Relaxed crystal structures

PrPd4Sb2 (P42/mnm), relaxed in r2SCAN:
{"group": "P4_2/mnm", "cell": {"a": 7.997, "c": 4.32}, "sites": [["Pr", "2a", 0, 0, 0], ["Pd", "8i", 0.1489, 0.5943, 0], ["Sb", "4f", 0.2817, 0.2817, 0]]}

Li3Pd4Sb (I4/mmm), relaxed in r2SCAN:
{"group": "I4/mmm", "cell": {"a": 4.43, "c": 11.736}, "sites": [["Li", "2a", 0, 0, 0], ["Li", "4e", 0, 0, 0.2457], ["Pd", "8g", 0, 0.5, 0.129], ["Sb", "2b", 0, 0, 0.5]]}

Pd5GeSb (P63cm), relaxed in r2SCAN:
{"group": "P6_3cm", "cell": {"a": 7.436, "c": 14.077}, "sites": [["Pd", "2a", 0, 0, 0.9675], ["Pd", "4b", "1/3", "2/3", 0.1221], ["Pd", "6c", 0.2456, 0, 0.147], ["Pd", "6c", 0.6244, 0, 0.2457], ["Pd", "6c", 0.3084, 0, 0.3477], ["Pd", "6c", 0.6299, 0, 0.4507], ["Ge", "2a", 0, 0, 0.2759], ["Ge", "4b", "1/3", "2/3", 0.3141], ["Sb", "6c", 0.6665, 0, 0.0435]]}
